Relaxed surfaces of NbTe2 (P63/mmc)

Miller indices refer to the conventional cell with roughly a = 3.7 Å, c = 14.1 Å. A slab's termination, or an adsorbate's site, needn't be the most stable one. Unless it was free, the lattice is the bulk crystal's, which may come from another functional.

A (0001) slab (2 Nb and 4 Te atoms), relaxed in r2SCAN:
6
Lattice="3.7119 0 0 -1.8559 3.2146 0 0 0 25.306" pbc="T T F"
Te 0 2.143 7.173
Nb 0 0 9.007
Te 0 2.143 10.829
Te 1.856 1.072 14.477
Nb 0 0 16.299
Te 1.856 1.072 18.133

A (0001) slab with O added as an adsorbate (6 Nb, 1 O and 12 Te atoms, net moment 1.8 μB), relaxed in r2SCAN with the first 9 atoms held:
19
Lattice="0 6.4291 0 -5.5678 3.2146 0 0 0 25.306" pbc="T T F"
Te -3.712 2.143 5.923
Te 0 2.143 5.923
Te -1.856 5.358 5.923
Nb 0 0 7.757
Nb -1.856 3.215 7.757
Nb -3.712 6.429 7.757
Te -3.712 2.143 9.579
Te 0 2.143 9.579
Te -1.856 5.358 9.579
Te -1.683 0.972 13.223
Te -0.173 4.186 13.223
Te -3.712 4.486 13.223
O -3.712 2.143 15.085
Nb -5.492 3.171 15.105
Nb -1.932 3.171 15.105
Nb -3.712 6.517 15.105
Te -1.692 0.977 17.002
Te -0.164 4.191 17.002
Te -3.712 4.476 17.002

A (0001) slab with O2H added as an adsorbate (1 H, 6 Nb, 2 O and 12 Te atoms, net moment 0.8 μB), relaxed in r2SCAN with the first 9 atoms held:
21
Lattice="0 6.4291 0 -5.5678 3.2146 0 0 0 25.306" pbc="T T F"
Te -3.712 2.143 5.923
Te 0 2.143 5.923
Te -1.856 5.358 5.923
Nb 0 0 7.757
Nb -1.856 3.215 7.757
Nb -3.712 6.429 7.757
Te -3.712 2.143 9.579
Te 0 2.143 9.579
Te -1.856 5.358 9.579
Te -0.002 4.273 13.117
Te -1.861 7.493 13.123
Te -3.716 4.277 13.38
Nb -1.675 3.101 15.011
Nb -0.196 6.304 15.01
Nb -3.719 6.633 15.013
Te -3.743 4.263 16.452
Te -0.006 4.274 16.93
Te -1.858 7.497 16.92
O -3.968 4.141 18.491
O -2.874 4.809 19.15
H -3.291 5.647 19.401

A (0001) slab (6 Nb and 12 Te atoms), relaxed in r2SCAN with the first 9 atoms held:
18
Lattice="0 6.4291 0 -5.5678 3.2146 0 0 0 25.306" pbc="T T F"
Te -3.712 2.143 5.923
Te 0 2.143 5.923
Te -1.856 5.358 5.923
Nb 0 0 7.757
Nb -1.856 3.215 7.757
Nb -3.712 6.429 7.757
Te -3.712 2.143 9.579
Te 0 2.143 9.579
Te -1.856 5.358 9.579
Te -1.837 1.093 13.245
Te -3.692 4.309 13.247
Te -5.548 7.523 13.245
Nb -5.548 3.237 15.069
Nb -1.836 3.236 15.07
Nb -3.692 6.452 15.07
Te -1.836 1.094 16.905
Te -3.692 4.308 16.905
Te -5.548 7.523 16.904
